Relaxed structures from a DFT study of O at the (11-23)[1-100] symmetric tilt grain boundary in hcp Ru

They can include metastable forms and reference structures, such as a clean host or a free molecule. Learned potentials proposed many of the starting structures, and made any amorphous part.

A periodic cell (1 O and 156 Ru atoms), relaxed in r2SCAN with the first 21 atoms held:
157
Lattice="7.0255 -5.8839 0 7.0255 5.8839 0 0 0 26.038" pbc="T T T"
Ru 4.684 -3.165 0
Ru 9.367 -3.165 0
Ru 7.025 2.719 0
Ru 1.209 0.243 0.578
Ru 5.892 0.243 0.578
Ru 10.576 0.243 0.578
Ru 6.915 -2.147 1.208
Ru 4.573 3.737 1.208
Ru 9.257 3.737 1.208
Ru 6.079 -4.632 1.687
Ru 3.737 1.252 1.687
Ru 8.42 1.252 1.687
Ru 7.972 -4.632 24.351
Ru 5.631 1.252 24.351
Ru 10.314 1.252 24.351
Ru 7.135 -2.147 24.83
Ru 4.794 3.737 24.83
Ru 9.478 3.737 24.83
Ru 3.475 0.243 25.46
Ru 8.159 0.243 25.46
Ru 12.842 0.243 25.46
Ru 4.519 -1.286 2.024
Ru 9.202 -1.286 2.026
Ru 6.86 4.597 2.024
Ru 8.406 -3.749 2.552
Ru 6.064 2.135 2.551
Ru 10.748 2.133 2.555
Ru 2.173 -0.323 3.073
Ru 6.855 -0.322 3.072
Ru 11.54 -0.322 3.072
Ru 6.07 -2.775 3.588
Ru 3.728 3.111 3.586
Ru 8.412 3.112 3.588
Ru 6.873 -5.263 4.07
Ru 4.528 0.623 4.07
Ru 9.212 0.623 4.07
Ru 3.738 -1.858 4.53
Ru 8.421 -1.858 4.528
Ru 6.08 4.03 4.524
Ru 2.177 1.561 5.022
Ru 6.859 1.562 5.018
Ru 11.543 1.563 5.018
Ru 1.407 -0.906 5.519
Ru 6.086 -0.908 5.515
Ru 10.771 -0.905 5.517
Ru 6.872 -3.385 6.004
Ru 4.529 2.5 6.004
Ru 9.218 2.501 6.003
Ru 3.743 0.027 6.498
Ru 8.421 0.03 6.49
Ru 13.109 0.024 6.491
Ru 4.53 -2.454 6.989
Ru 9.212 -2.448 6.98
Ru 6.875 3.428 6.978
Ru 6.09 0.95 7.467
Ru 10.779 0.946 7.469
Ru 1.411 0.957 7.475
Ru 2.189 -1.504 7.978
Ru 6.863 -1.514 7.957
Ru 11.558 -1.516 7.955
Ru 3.748 1.899 8.443
Ru 8.441 1.91 8.444
Ru 6.088 -3.986 8.454
Ru 4.536 -0.582 8.931
Ru 9.226 -0.574 8.924
Ru 6.89 5.317 8.928
Ru 3.747 -3.061 9.408
Ru 8.415 -3.054 9.402
Ru 6.122 2.848 9.385
Ru 2.194 0.382 9.93
Ru 6.908 0.377 9.877
Ru 11.561 0.367 9.92
Ru 6.111 -2.124 10.421
Ru 10.777 -2.077 10.427
Ru 8.441 3.806 10.458
Ru 4.557 1.434 10.844
Ru 9.219 1.324 10.943
Ru 6.88 -4.574 10.951
Ru 8.451 -1.223 11.318
Ru 6.085 4.671 11.335
Ru 3.727 -1.301 11.402
Ru 4.61 -3.716 11.801
Ru 9.279 -3.629 11.812
Ru 6.972 2.226 11.806
Ru 6.148 -0.291 12.302
Ru 1.237 -0.24 12.39
Ru 10.581 -0.207 12.437
O 4.304 0.301 12.423
Ru 6.988 -2.765 12.974
Ru 9.348 3.052 13.043
Ru 4.669 3.19 13.004
Ru 8.112 -0.358 13.723
Ru 12.821 -0.302 13.655
Ru 3.232 -0.401 13.913
Ru 4.763 -3.801 14.234
Ru 9.449 -3.783 14.222
Ru 7.071 2.088 14.219
Ru 5.604 -1.288 14.692
Ru 10.318 -1.277 14.715
Ru 7.961 4.582 14.722
Ru 7.178 -4.641 15.08
Ru 4.802 1.247 15.139
Ru 9.508 1.225 15.078
Ru 3.274 -2.216 15.637
Ru 7.97 -2.17 15.592
Ru 5.602 3.701 15.596
Ru 7.159 0.286 16.132
Ru 11.855 0.291 16.134
Ru 2.456 0.289 16.196
Ru 5.623 -3.124 16.613
Ru 10.292 -3.123 16.632
Ru 7.955 2.743 16.62
Ru 4.825 -0.642 17.118
Ru 9.506 -0.641 17.117
Ru 7.156 5.239 17.11
Ru 7.944 -4.04 17.596
Ru 5.61 1.835 17.574
Ru 10.297 1.821 17.594
Ru 2.494 -1.584 18.091
Ru 7.178 -1.569 18.073
Ru 11.859 -1.579 18.079
Ru 3.276 0.893 18.582
Ru 7.956 0.895 18.567
Ru 12.641 0.894 18.566
Ru 4.834 -2.513 19.052
Ru 9.515 -2.512 19.057
Ru 7.173 3.373 19.05
Ru 0.939 -0.022 19.547
Ru 5.625 -0.026 19.547
Ru 10.307 -0.025 19.547
Ru 7.174 -3.429 20.035
Ru 4.837 2.457 20.037
Ru 9.517 2.452 20.038
Ru 3.281 -0.949 20.525
Ru 7.963 -0.949 20.523
Ru 12.648 -0.95 20.522
Ru 2.505 1.523 21.022
Ru 7.19 1.524 21.018
Ru 11.873 1.524 21.018
Ru 5.63 -1.891 21.507
Ru 10.314 -1.891 21.51
Ru 7.972 3.993 21.508
Ru 7.18 -5.293 21.969
Ru 4.838 0.593 21.971
Ru 9.521 0.589 21.971
Ru 7.98 -2.794 22.452
Ru 5.639 3.088 22.451
Ru 10.323 3.087 22.453
Ru 2.51 -0.342 22.965
Ru 7.193 -0.342 22.965
Ru 11.877 -0.342 22.965
Ru 5.648 -3.766 23.486
Ru 3.306 2.118 23.488
Ru 7.99 2.118 23.487
Ru 4.848 -1.297 24.014
Ru 9.532 -1.298 24.014
Ru 7.19 4.587 24.013

A periodic cell (1 O and 156 Ru atoms), relaxed in r2SCAN with the first 21 atoms held:
157
Lattice="7.0255 -5.8839 0 7.0255 5.8839 0 0 0 26.038" pbc="T T T"
Ru 4.684 -3.165 0
Ru 9.367 -3.165 0
Ru 7.025 2.719 0
Ru 1.209 0.243 0.578
Ru 5.892 0.243 0.578
Ru 10.576 0.243 0.578
Ru 6.915 -2.147 1.208
Ru 4.573 3.737 1.208
Ru 9.257 3.737 1.208
Ru 6.079 -4.632 1.687
Ru 3.737 1.252 1.687
Ru 8.42 1.252 1.687
Ru 7.972 -4.632 24.351
Ru 5.631 1.252 24.351
Ru 10.314 1.252 24.351
Ru 7.135 -2.147 24.83
Ru 4.794 3.737 24.83
Ru 9.478 3.737 24.83
Ru 3.475 0.243 25.46
Ru 8.159 0.243 25.46
Ru 12.842 0.243 25.46
Ru 4.517 -1.284 2.025
Ru 9.199 -1.283 2.024
Ru 6.857 4.601 2.021
Ru 6.064 2.138 2.548
Ru 8.405 -3.747 2.552
Ru 10.746 2.139 2.553
Ru 2.17 -0.317 3.071
Ru 6.852 -0.319 3.073
Ru 11.534 -0.316 3.071
Ru 6.065 -2.771 3.588
Ru 3.723 3.116 3.583
Ru 8.408 3.119 3.584
Ru 6.867 -5.251 4.066
Ru 4.526 0.627 4.071
Ru 9.206 0.63 4.072
Ru 3.734 -1.852 4.526
Ru 8.417 -1.849 4.528
Ru 6.077 4.038 4.524
Ru 2.169 1.571 5.015
Ru 6.853 1.568 5.02
Ru 11.536 1.57 5.021
Ru 1.398 -0.895 5.511
Ru 6.081 -0.9 5.521
Ru 10.762 -0.894 5.516
Ru 6.86 -3.372 6.005
Ru 4.526 2.515 5.992
Ru 9.21 2.511 6.007
Ru 3.736 0.038 6.489
Ru 8.419 0.035 6.499
Ru 13.1 0.027 6.49
Ru 4.523 -2.446 6.988
Ru 9.198 -2.433 6.98
Ru 6.872 3.443 6.964
Ru 1.399 0.975 7.469
Ru 6.081 0.963 7.46
Ru 10.767 0.961 7.482
Ru 2.184 -1.491 7.962
Ru 6.862 -1.499 7.958
Ru 11.538 -1.498 7.967
Ru 3.727 1.928 8.405
Ru 8.44 1.927 8.445
Ru 6.085 -3.971 8.456
Ru 4.521 -0.557 8.932
Ru 9.206 -0.567 8.938
Ru 6.88 5.328 8.93
Ru 8.425 -3.065 9.405
Ru 3.738 -3.028 9.42
Ru 6.1 2.872 9.366
Ru 2.207 0.391 9.924
Ru 11.54 0.386 9.934
Ru 6.886 0.476 9.866
Ru 10.766 -2.082 10.437
Ru 8.472 3.855 10.434
Ru 6.036 -2.18 10.465
Ru 4.541 1.395 10.828
Ru 6.869 -4.573 10.941
Ru 9.225 1.358 10.944
Ru 6.047 4.709 11.341
Ru 8.492 -1.312 11.416
Ru 3.743 -1.163 11.384
O 6.604 -0.616 11.508
Ru 4.555 -3.687 11.834
Ru 9.327 -3.712 11.805
Ru 6.973 2.351 11.776
Ru 1.205 -0.218 12.443
Ru 10.57 -0.222 12.419
Ru 5.587 0.453 12.883
Ru 4.683 2.996 12.984
Ru 9.302 3.118 13
Ru 7.106 -2.952 13.12
Ru 12.793 -0.382 13.697
Ru 7.997 -0.335 13.685
Ru 3.341 -0.38 13.776
Ru 4.796 -3.819 14.231
Ru 9.455 -3.809 14.248
Ru 7.139 2.104 14.245
Ru 5.64 -1.335 14.675
Ru 10.337 -1.314 14.673
Ru 7.967 4.591 14.74
Ru 7.162 -4.675 15.105
Ru 9.507 1.184 15.051
Ru 4.802 1.175 15.188
Ru 3.273 -2.231 15.59
Ru 7.968 -2.2 15.592
Ru 5.613 3.678 15.608
Ru 11.855 0.256 16.133
Ru 2.481 0.268 16.168
Ru 7.168 0.267 16.152
Ru 5.627 -3.159 16.642
Ru 3.276 2.743 16.638
Ru 7.978 2.724 16.634
Ru 4.839 -0.674 17.108
Ru 9.514 -0.653 17.1
Ru 7.166 5.214 17.127
Ru 7.963 -4.065 17.594
Ru 5.631 1.817 17.612
Ru 10.307 1.812 17.581
Ru 2.507 -1.601 18.077
Ru 7.187 -1.598 18.073
Ru 11.867 -1.598 18.08
Ru 3.289 0.876 18.573
Ru 7.967 0.877 18.573
Ru 12.646 0.879 18.569
Ru 4.837 -2.534 19.058
Ru 9.523 -2.524 19.058
Ru 7.188 3.364 19.065
Ru 0.951 -0.04 19.549
Ru 5.631 -0.041 19.55
Ru 10.314 -0.041 19.543
Ru 7.182 -3.445 20.036
Ru 4.841 2.442 20.042
Ru 9.527 2.44 20.036
Ru 3.288 -0.962 20.523
Ru 7.97 -0.961 20.524
Ru 12.655 -0.964 20.525
Ru 2.512 1.512 21.018
Ru 7.195 1.511 21.021
Ru 11.88 1.509 21.016
Ru 5.635 -1.9 21.511
Ru 10.318 -1.9 21.509
Ru 7.978 3.98 21.51
Ru 7.183 -5.301 21.972
Ru 4.842 0.582 21.973
Ru 9.526 0.582 21.971
Ru 7.984 -2.803 22.451
Ru 5.643 3.082 22.454
Ru 10.327 3.08 22.453
Ru 2.512 -0.347 22.965
Ru 7.196 -0.348 22.965
Ru 11.88 -0.347 22.966
Ru 5.65 -3.771 23.487
Ru 3.308 2.113 23.488
Ru 7.993 2.113 23.487
Ru 4.848 -1.302 24.013
Ru 9.533 -1.3 24.013
Ru 7.191 4.584 24.014

A periodic cell (1 O and 156 Ru atoms), relaxed in r2SCAN with the first 21 atoms held:
157
Lattice="7.0255 -5.8839 0 7.0255 5.8839 0 0 0 26.038" pbc="T T T"
Ru 4.684 -3.165 0
Ru 9.367 -3.165 0
Ru 7.025 2.719 0
Ru 1.209 0.243 0.578
Ru 5.892 0.243 0.578
Ru 10.576 0.243 0.578
Ru 6.915 -2.147 1.208
Ru 4.573 3.737 1.208
Ru 9.257 3.737 1.208
Ru 6.079 -4.632 1.687
Ru 3.737 1.252 1.687
Ru 8.42 1.252 1.687
Ru 7.972 -4.632 24.351
Ru 5.631 1.252 24.351
Ru 10.314 1.252 24.351
Ru 7.135 -2.147 24.83
Ru 4.794 3.737 24.83
Ru 9.478 3.737 24.83
Ru 3.475 0.243 25.46
Ru 8.159 0.243 25.46
Ru 12.842 0.243 25.46
Ru 4.514 -1.291 2.026
Ru 9.198 -1.292 2.024
Ru 6.856 4.593 2.025
Ru 8.4 -3.758 2.552
Ru 6.058 2.126 2.551
Ru 10.742 2.126 2.551
Ru 2.165 -0.331 3.072
Ru 6.848 -0.332 3.073
Ru 11.533 -0.332 3.07
Ru 6.06 -2.787 3.588
Ru 3.717 3.097 3.586
Ru 8.402 3.096 3.587
Ru 6.859 -5.276 4.071
Ru 4.516 0.607 4.069
Ru 9.2 0.606 4.068
Ru 3.724 -1.876 4.53
Ru 8.406 -1.875 4.527
Ru 6.066 4.011 4.526
Ru 2.158 1.542 5.021
Ru 6.842 1.543 5.018
Ru 11.528 1.542 5.018
Ru 1.385 -0.929 5.515
Ru 6.068 -0.929 5.516
Ru 10.752 -0.924 5.509
Ru 6.852 -3.407 6.008
Ru 4.509 2.481 6.001
Ru 9.194 2.48 5.997
Ru 3.72 -0.002 6.494
Ru 8.402 -0.004 6.488
Ru 13.085 -0.003 6.497
Ru 4.511 -2.484 6.984
Ru 9.189 -2.482 6.98
Ru 6.849 3.403 6.978
Ru 1.385 0.922 7.476
Ru 6.063 0.929 7.464
Ru 10.75 0.923 7.463
Ru 2.16 -1.543 7.959
Ru 6.835 -1.544 7.966
Ru 11.521 -1.545 7.958
Ru 3.717 1.872 8.444
Ru 8.403 1.865 8.438
Ru 6.071 -4.015 8.468
Ru 4.513 -0.607 8.924
Ru 9.191 -0.602 8.914
Ru 6.854 5.274 8.923
Ru 3.712 -3.1 9.402
Ru 8.385 -3.094 9.39
Ru 6.053 2.785 9.398
Ru 2.154 0.319 9.932
Ru 6.839 0.332 9.916
Ru 11.534 0.332 9.908
Ru 10.736 -2.107 10.411
Ru 8.404 3.716 10.398
Ru 6.052 -2.139 10.451
Ru 4.526 1.326 10.918
Ru 9.206 1.269 10.937
Ru 6.868 -4.619 10.973
Ru 3.728 -1.284 11.289
Ru 8.373 -1.2 11.326
Ru 6.03 4.636 11.312
Ru 9.25 -3.596 11.701
Ru 4.582 -3.76 11.802
Ru 6.909 2.139 11.8
Ru 1.163 -0.596 12.386
Ru 10.598 -0.259 12.412
Ru 5.874 -0.237 12.409
Ru 7.028 -2.734 13.031
O 2.338 0.854 13.02
Ru 9.366 2.958 13.019
Ru 4.674 3.149 13.008
Ru 8.132 -0.262 13.628
Ru 12.853 -0.24 13.632
Ru 3.516 -0.596 13.655
Ru 4.794 -3.745 14.239
Ru 7.124 2.123 14.237
Ru 9.479 -3.597 14.338
Ru 5.672 -1.249 14.728
Ru 10.356 -1.2 14.714
Ru 7.976 4.597 14.749
Ru 7.178 -4.56 15.12
Ru 4.837 1.264 15.065
Ru 9.522 1.268 15.101
Ru 3.301 -2.167 15.643
Ru 7.994 -2.106 15.629
Ru 5.652 3.745 15.589
Ru 2.523 0.319 16.107
Ru 7.196 0.333 16.132
Ru 11.89 0.332 16.124
Ru 5.652 -3.098 16.641
Ru 10.344 -3.095 16.649
Ru 7.991 2.784 16.639
Ru 4.85 -0.609 17.116
Ru 9.539 -0.602 17.125
Ru 7.193 5.277 17.114
Ru 7.987 -4.011 17.594
Ru 5.634 1.869 17.57
Ru 10.328 1.865 17.601
Ru 2.519 -1.544 18.08
Ru 7.208 -1.545 18.082
Ru 11.895 -1.543 18.073
Ru 3.294 0.922 18.564
Ru 7.982 0.923 18.576
Ru 12.668 0.929 18.574
Ru 4.857 -2.481 19.061
Ru 9.543 -2.482 19.058
Ru 7.195 3.4 19.055
Ru 0.961 -0.001 19.544
Ru 5.646 -0.002 19.542
Ru 10.33 -0.004 19.55
Ru 7.198 -3.404 20.038
Ru 4.854 2.477 20.031
Ru 9.538 2.48 20.041
Ru 3.297 -0.93 20.524
Ru 7.981 -0.925 20.53
Ru 12.665 -0.929 20.523
Ru 2.524 1.542 21.018
Ru 7.205 1.543 21.02
Ru 11.892 1.543 21.021
Ru 5.643 -1.871 21.513
Ru 10.327 -1.874 21.512
Ru 7.985 4.01 21.509
Ru 7.193 -5.277 21.97
Ru 4.85 0.608 21.968
Ru 9.534 0.607 21.971
Ru 7.992 -2.786 22.452
Ru 5.649 3.098 22.451
Ru 10.333 3.097 22.451
Ru 2.519 -0.332 22.967
Ru 7.203 -0.332 22.968
Ru 11.887 -0.332 22.965
Ru 5.651 -3.758 23.487
Ru 3.31 2.126 23.487
Ru 7.993 2.127 23.487
Ru 4.853 -1.292 24.015
Ru 9.536 -1.293 24.015
Ru 7.195 4.592 24.015

A periodic cell (1 O and 155 Ru atoms), relaxed in r2SCAN with the first 21 atoms held:
156
Lattice="7.0255 -5.8839 0 7.0255 5.8839 0 0 0 26.038" pbc="T T T"
Ru 4.684 -3.165 0
Ru 9.367 -3.165 0
Ru 7.025 2.719 0
Ru 1.209 0.243 0.578
Ru 5.892 0.243 0.578
Ru 10.576 0.243 0.578
Ru 6.915 -2.147 1.208
Ru 4.573 3.737 1.208
Ru 9.257 3.737 1.208
Ru 6.079 -4.632 1.687
Ru 3.737 1.252 1.687
Ru 8.42 1.252 1.687
Ru 7.972 -4.632 24.351
Ru 5.631 1.252 24.351
Ru 10.314 1.252 24.351
Ru 7.135 -2.147 24.83
Ru 4.794 3.737 24.83
Ru 9.478 3.737 24.83
Ru 3.475 0.243 25.46
Ru 8.159 0.243 25.46
Ru 12.842 0.243 25.46
Ru 4.521 -1.298 2.039
Ru 9.208 -1.301 2.042
Ru 6.865 4.584 2.038
Ru 8.403 -3.767 2.562
Ru 6.062 2.117 2.564
Ru 10.745 2.117 2.561
Ru 2.177 -0.345 3.084
Ru 6.861 -0.345 3.085
Ru 11.544 -0.347 3.087
Ru 6.073 -2.804 3.602
Ru 3.733 3.082 3.601
Ru 8.414 3.082 3.6
Ru 6.872 -5.294 4.082
Ru 4.532 0.587 4.083
Ru 9.215 0.588 4.082
Ru 3.739 -1.898 4.549
Ru 8.423 -1.897 4.55
Ru 6.082 3.985 4.55
Ru 2.18 1.516 5.039
Ru 6.865 1.516 5.042
Ru 11.548 1.52 5.037
Ru 6.089 -0.952 5.535
Ru 10.776 -0.951 5.535
Ru 1.402 -0.949 5.534
Ru 6.874 -3.434 6.026
Ru 4.534 2.442 6.034
Ru 9.218 2.45 6.028
Ru 3.743 -0.03 6.517
Ru 8.432 -0.034 6.521
Ru 13.112 -0.038 6.522
Ru 4.533 -2.513 7.01
Ru 9.228 -2.518 7.006
Ru 6.879 3.367 7.014
Ru 1.416 0.886 7.494
Ru 6.099 0.886 7.507
Ru 10.778 0.882 7.489
Ru 2.185 -1.589 7.997
Ru 6.884 -1.581 7.981
Ru 11.558 -1.59 7.993
Ru 6.094 -4.036 8.492
Ru 3.764 1.816 8.501
Ru 8.435 1.827 8.493
Ru 4.562 -0.661 8.949
Ru 9.237 -0.66 8.955
Ru 6.893 5.235 8.954
Ru 8.442 -3.159 9.429
Ru 3.743 -3.125 9.443
Ru 6.093 2.72 9.466
Ru 2.203 0.272 9.932
Ru 11.553 0.279 9.91
Ru 6.895 0.286 9.956
Ru 6.115 -2.198 10.436
Ru 10.774 -2.225 10.485
Ru 8.444 3.714 10.499
Ru 6.884 -4.641 10.981
Ru 9.216 1.229 11.021
Ru 4.647 1.221 11.083
Ru 3.81 -1.294 11.341
Ru 6.049 4.611 11.338
Ru 8.45 -1.332 11.354
Ru 4.62 -3.778 11.806
Ru 9.296 -3.825 11.825
Ru 6.986 2.108 11.824
Ru 1.19 -0.313 12.383
Ru 10.655 -0.312 12.362
O 4.95 -0.306 12.652
Ru 4.688 3.135 13.039
Ru 9.381 3.112 13.039
Ru 7.086 -2.781 13.067
Ru 8.012 -0.239 13.51
Ru 12.843 -0.202 13.603
Ru 3.283 -0.196 13.711
Ru 4.77 -3.674 14.211
Ru 9.42 -3.669 14.25
Ru 7.078 2.216 14.223
Ru 5.635 -1.144 14.518
Ru 10.24 -1.198 14.662
Ru 7.944 4.674 14.703
Ru 9.482 1.308 15.019
Ru 7.157 -4.543 15.088
Ru 4.801 1.372 15.117
Ru 7.918 -2.06 15.545
Ru 3.249 -2.119 15.566
Ru 5.591 3.804 15.574
Ru 2.471 0.372 16.117
Ru 7.148 0.388 16.061
Ru 11.834 0.374 16.079
Ru 5.613 -3.028 16.582
Ru 10.29 -3.032 16.621
Ru 7.97 2.828 16.599
Ru 4.832 -0.576 17.039
Ru 9.491 -0.566 17.081
Ru 7.154 5.313 17.091
Ru 10.291 1.91 17.545
Ru 7.946 -3.965 17.564
Ru 5.606 1.914 17.555
Ru 2.498 -1.509 18.049
Ru 7.171 -1.501 18.045
Ru 11.855 -1.499 18.052
Ru 3.277 0.959 18.548
Ru 7.947 0.961 18.533
Ru 12.634 0.966 18.53
Ru 4.829 -2.448 19.021
Ru 9.512 -2.448 19.036
Ru 7.174 3.438 19.03
Ru 0.94 0.035 19.521
Ru 5.617 0.032 19.514
Ru 10.302 0.033 19.521
Ru 7.173 -3.376 20.011
Ru 4.835 2.508 20.016
Ru 9.518 2.503 20.008
Ru 3.277 -0.903 20.501
Ru 7.958 -0.901 20.503
Ru 12.644 -0.901 20.502
Ru 2.506 1.566 21.003
Ru 7.188 1.564 20.998
Ru 11.874 1.568 20.996
Ru 5.627 -1.852 21.489
Ru 10.312 -1.851 21.494
Ru 7.97 4.029 21.49
Ru 7.18 -5.256 21.954
Ru 4.837 0.626 21.952
Ru 9.52 0.625 21.953
Ru 7.978 -2.77 22.437
Ru 5.637 3.114 22.438
Ru 10.32 3.113 22.437
Ru 2.51 -0.321 22.954
Ru 7.193 -0.32 22.956
Ru 11.878 -0.319 22.955
Ru 5.645 -3.747 23.474
Ru 3.303 2.136 23.478
Ru 7.986 2.138 23.476
Ru 4.847 -1.286 24.003
Ru 9.531 -1.285 24.003
Ru 7.189 4.599 24.003

A periodic cell (1 O and 156 Ru atoms), relaxed in r2SCAN with the first 21 atoms held:
157
Lattice="7.0255 -5.8839 0 7.0255 5.8839 0 0 0 26.038" pbc="T T T"
Ru 4.684 -3.165 0
Ru 9.367 -3.165 0
Ru 7.025 2.719 0
Ru 1.209 0.243 0.578
Ru 5.892 0.243 0.578
Ru 10.576 0.243 0.578
Ru 6.915 -2.147 1.208
Ru 4.573 3.737 1.208
Ru 9.257 3.737 1.208
Ru 6.079 -4.632 1.687
Ru 3.737 1.252 1.687
Ru 8.42 1.252 1.687
Ru 7.972 -4.632 24.351
Ru 5.631 1.252 24.351
Ru 10.314 1.252 24.351
Ru 7.135 -2.147 24.83
Ru 4.794 3.737 24.83
Ru 9.478 3.737 24.83
Ru 3.475 0.243 25.46
Ru 8.159 0.243 25.46
Ru 12.842 0.243 25.46
Ru 4.514 -1.294 2.024
Ru 9.197 -1.295 2.025
Ru 6.856 4.587 2.025
Ru 8.398 -3.763 2.55
Ru 10.74 2.121 2.55
Ru 6.056 2.121 2.551
Ru 2.163 -0.338 3.072
Ru 6.846 -0.338 3.07
Ru 11.53 -0.339 3.071
Ru 6.056 -2.793 3.585
Ru 3.713 3.089 3.583
Ru 8.397 3.09 3.583
Ru 6.855 -5.289 4.066
Ru 4.512 0.596 4.068
Ru 9.197 0.596 4.064
Ru 3.718 -1.887 4.529
Ru 8.402 -1.888 4.526
Ru 6.059 3.996 4.524
Ru 2.154 1.526 5.018
Ru 6.836 1.53 5.02
Ru 11.521 1.531 5.013
Ru 1.376 -0.943 5.512
Ru 6.062 -0.942 5.514
Ru 10.747 -0.942 5.51
Ru 6.844 -3.419 5.999
Ru 4.506 2.459 5.997
Ru 9.186 2.465 6
Ru 3.71 -0.021 6.495
Ru 8.39 -0.018 6.484
Ru 13.08 -0.02 6.487
Ru 4.497 -2.498 6.978
Ru 9.186 -2.503 6.973
Ru 6.841 3.373 6.971
Ru 1.373 0.906 7.467
Ru 6.053 0.9 7.471
Ru 10.739 0.908 7.454
Ru 2.142 -1.569 7.961
Ru 6.833 -1.572 7.964
Ru 11.516 -1.566 7.96
Ru 6.046 -4.035 8.429
Ru 3.714 1.847 8.451
Ru 8.387 1.839 8.451
Ru 4.497 -0.636 8.926
Ru 9.191 -0.633 8.889
Ru 6.841 5.245 8.912
Ru 8.406 -3.121 9.391
Ru 6.044 2.762 9.399
Ru 10.708 2.769 9.379
Ru 2.144 0.298 9.912
Ru 6.807 0.293 9.925
Ru 11.503 0.283 9.877
Ru 10.731 -2.172 10.439
Ru 6.032 -2.143 10.426
Ru 8.392 3.713 10.452
Ru 6.865 -4.693 10.879
Ru 9.163 1.229 10.932
Ru 4.497 1.27 10.959
Ru 3.677 -1.243 11.341
Ru 8.429 -1.24 11.281
Ru 6.04 4.618 11.321
Ru 9.236 -3.794 11.802
Ru 6.883 2.14 11.795
Ru 11.47 2.079 11.755
O 6.312 -3.242 12.123
Ru 10.648 -0.321 12.329
Ru 1.217 -0.322 12.393
Ru 5.921 -0.176 12.496
Ru 4.695 3.102 13.04
Ru 9.364 3.093 13.026
Ru 7.527 -2.328 13.355
Ru 8.312 0.116 13.396
Ru 3.48 -0.249 13.633
Ru 12.835 -0.3 13.664
Ru 4.814 -3.735 14.225
Ru 9.513 -3.741 14.273
Ru 7.128 2.247 14.251
Ru 5.624 -1.233 14.746
Ru 10.263 -1.215 14.668
Ru 8.02 4.671 14.715
Ru 7.213 -4.6 15.098
Ru 4.877 1.297 15.081
Ru 9.568 1.373 15.142
Ru 3.342 -2.097 15.603
Ru 5.628 3.793 15.605
Ru 8.036 -2.134 15.758
Ru 2.54 0.348 16.128
Ru 7.235 0.361 16.077
Ru 11.874 0.359 16.105
Ru 5.666 -3.079 16.636
Ru 10.366 -3.066 16.637
Ru 7.996 2.826 16.649
Ru 4.872 -0.59 17.127
Ru 9.566 -0.572 17.119
Ru 7.201 5.305 17.111
Ru 7.991 -3.989 17.593
Ru 5.666 1.884 17.58
Ru 10.342 1.909 17.611
Ru 2.533 -1.521 18.078
Ru 7.2 -1.514 18.117
Ru 11.903 -1.523 18.079
Ru 3.307 0.944 18.569
Ru 7.993 0.94 18.555
Ru 12.674 0.945 18.568
Ru 4.869 -2.457 19.063
Ru 9.552 -2.459 19.059
Ru 7.204 3.418 19.062
Ru 0.972 0.007 19.549
Ru 5.649 0.029 19.556
Ru 10.341 0.019 19.551
Ru 7.208 -3.391 20.04
Ru 4.863 2.497 20.033
Ru 9.543 2.493 20.041
Ru 3.303 -0.911 20.526
Ru 7.991 -0.914 20.532
Ru 12.673 -0.911 20.524
Ru 2.528 1.557 21.02
Ru 7.214 1.555 21.018
Ru 11.897 1.557 21.021
Ru 5.649 -1.859 21.515
Ru 10.332 -1.863 21.512
Ru 7.989 4.022 21.513
Ru 7.196 -5.265 21.971
Ru 4.854 0.62 21.972
Ru 9.539 0.619 21.97
Ru 7.996 -2.778 22.454
Ru 5.654 3.107 22.453
Ru 10.338 3.107 22.456
Ru 2.523 -0.325 22.967
Ru 7.208 -0.323 22.97
Ru 11.891 -0.324 22.965
Ru 5.652 -3.752 23.487
Ru 3.31 2.132 23.488
Ru 7.994 2.134 23.487
Ru 4.856 -1.287 24.018
Ru 9.539 -1.288 24.019
Ru 7.197 4.596 24.019
